Relaxed crystal structures

RbNbB2O6 (Pmn21), relaxed in r2SCAN+rVV10:
{"group": "Pmn2_1", "cell": {"a": 7.452, "b": 3.949, "c": 9.359}, "sites": [["Rb", "2a", 0, 0.0519, 0], ["Nb", "2a", 0, 0.3082, 0.3991], ["B", "4b", 0.1658, 0.5192, 0.6865], ["O", "2a", 0, 0.5534, 0.7549], ["O", "2a", 0, 0.8533, 0.4006], ["O", "4b", 0.1824, 0.3723, 0.5566], ["O", "4b", 0.1908, 0.3514, 0.2566]]}

Ca4Al6O12S (I-43m), relaxed in r2SCAN+rVV10:
{"group": "I-43m", "cell": {"a": 9.003}, "sites": [["Ca", "8c", 0.1774, 0.1774, 0.1774], ["Al", "12d", 0.25, 0.5, 0], ["O", "24g", 0.1461, 0.1461, 0.4248], ["S", "2a", 0, 0, 0]]}

CaH4As2O8 (P-1), relaxed in r2SCAN+rVV10:
{"group": "P-1", "cell": {"a": 5.708, "b": 7.594, "c": 8.424, "alpha": 109.6, "beta": 110.14, "gamma": 92.67}, "sites": [["Ca", "2i", 0.185, 0.8108, 0.4156], ["H", "1a", 0, 0, 0], ["H", "1h", 0.5, 0.5, 0.5], ["H", "2i", 0.1419, 0.5975, 0.7565], ["H", "2i", 0.2211, 0.4823, 0.0086], ["H", "2i", 0.4248, 0.1766, 0.0733], ["As", "2i", 0.1682, 0.2342, 0.312], ["As", "2i", 0.49, 0.2387, 0.8449], ["O", "2i", 0.0215, 0.0908, 0.3735], ["O", "2i", 0.0342, 0.4386, 0.3311], ["O", "2i", 0.1551, 0.1417, 0.0965], ["O", "2i", 0.2247, 0.3266, 0.813], ["O", "2i", 0.2563, 0.5986, 0.12], ["O", "2i", 0.4188, 0.791, 0.9478], ["O", "2i", 0.4715, 0.3316, 0.456], ["O", "2i", 0.4927, 0.943, 0.3242]]}

BaSrMgWO6 (F-43m), relaxed in r2SCAN+rVV10:
{"group": "F-43m", "cell": {"a": 7.989}, "sites": [["Ba", "4a", 0, 0, 0], ["Sr", "4b", 0.5, 0.5, 0.5], ["Mg", "4c", 0.25, 0.25, 0.25], ["W", "4d", 0.75, 0.75, 0.75], ["O", "24g", 0.5096, 0.25, 0.25]]}
